Relaxed structures: Ta11Cr

Biaxial strain was applied to Ta11Cr in the (001) plane. Positive strain is tensile. The atoms and the rest of the lattice relaxed, so that the only stress is the imposed one.

Ta11Cr (Cmmm), +0.8% biaxial strain in the (001) plane, relaxed in r2SCAN (VASP):
{"group": "Cmmm", "cell": {"a": 4.671, "b": 13.985, "c": 6.496}, "sites": [["Cr", "2d", 0, 0, 0.5], ["Ta", "2a", 0, 0, 0], ["Ta", "4i", 0, 0.3327, 0], ["Ta", "4j", 0, 0.3309, 0.5], ["Ta", "4l", 0, 0.5, 0.2609], ["Ta", "8n", 0, 0.1603, 0.2557]]}

Ta11Cr (Cmmm), +0.8% biaxial strain in the (001) plane, relaxed in PBEsol (VASP):
{"group": "Cmmm", "cell": {"a": 4.628, "b": 13.883, "c": 6.457}, "sites": [["Cr", "2d", 0, 0, 0.5], ["Ta", "2a", 0, 0, 0], ["Ta", "4i", 0, 0.3327, 0], ["Ta", "4j", 0, 0.332, 0.5], ["Ta", "4l", 0, 0.5, 0.2596], ["Ta", "8n", 0, 0.1613, 0.2552]]}

Ta11Cr (Cmmm), +1.6% biaxial strain in the (001) plane, relaxed in r2SCAN (VASP):
{"group": "Cmmm", "cell": {"a": 4.708, "b": 14.096, "c": 6.436}, "sites": [["Cr", "2d", 0, 0, 0.5], ["Ta", "2a", 0, 0, 0], ["Ta", "4i", 0, 0.3327, 0], ["Ta", "4j", 0, 0.3307, 0.5], ["Ta", "4l", 0, 0.5, 0.2605], ["Ta", "8n", 0, 0.1601, 0.2554]]}

Ta11Cr (Cmmm), +1.6% biaxial strain in the (001) plane, relaxed in PBEsol (VASP):
{"group": "Cmmm", "cell": {"a": 4.665, "b": 13.993, "c": 6.396}, "sites": [["Cr", "2d", 0, 0, 0.5], ["Ta", "2a", 0, 0, 0], ["Ta", "4i", 0, 0.3328, 0], ["Ta", "4j", 0, 0.3319, 0.5], ["Ta", "4l", 0, 0.5, 0.2591], ["Ta", "8n", 0, 0.1611, 0.2549]]}

Ta11Cr (Cmmm), +2.4% biaxial strain in the (001) plane, relaxed in r2SCAN (VASP):
{"group": "Cmmm", "cell": {"a": 4.745, "b": 14.207, "c": 6.378}, "sites": [["Cr", "2d", 0, 0, 0.5], ["Ta", "2a", 0, 0, 0], ["Ta", "4i", 0, 0.3328, 0], ["Ta", "4j", 0, 0.3306, 0.5], ["Ta", "4l", 0, 0.5, 0.2599], ["Ta", "8n", 0, 0.1599, 0.2551]]}

Ta11Cr (Cmmm), +2.4% biaxial strain in the (001) plane, relaxed in PBEsol (VASP):
{"group": "Cmmm", "cell": {"a": 4.701, "b": 14.103, "c": 6.337}, "sites": [["Cr", "2d", 0, 0, 0.5], ["Ta", "2a", 0, 0, 0], ["Ta", "4i", 0, 0.3328, 0], ["Ta", "4j", 0, 0.3317, 0.5], ["Ta", "4l", 0, 0.5, 0.2588], ["Ta", "8n", 0, 0.1609, 0.2546]]}

Ta11Cr (Cmmm), +2.4% biaxial strain in the (001) plane, other dimensions held, relaxed in r2SCAN (VASP):
{"group": "Cmmm", "cell": {"a": 4.745, "b": 14.207, "c": 6.559}, "sites": [["Cr", "2d", 0, 0, 0.5], ["Ta", "2a", 0, 0, 0], ["Ta", "4i", 0, 0.333, 0], ["Ta", "4j", 0, 0.3305, 0.5], ["Ta", "4l", 0, 0.5, 0.2612], ["Ta", "8n", 0, 0.16, 0.2558]]}

Ta11Cr (Cmmm), +2.4% biaxial strain in the (001) plane, other dimensions held, relaxed in PBEsol (VASP):
{"group": "Cmmm", "cell": {"a": 4.701, "b": 14.103, "c": 6.518}, "sites": [["Cr", "2d", 0, 0, 0.5], ["Ta", "2a", 0, 0, 0], ["Ta", "4i", 0, 0.333, 0], ["Ta", "4j", 0, 0.3317, 0.5], ["Ta", "4l", 0, 0.5, 0.2596], ["Ta", "8n", 0, 0.161, 0.2552]]}
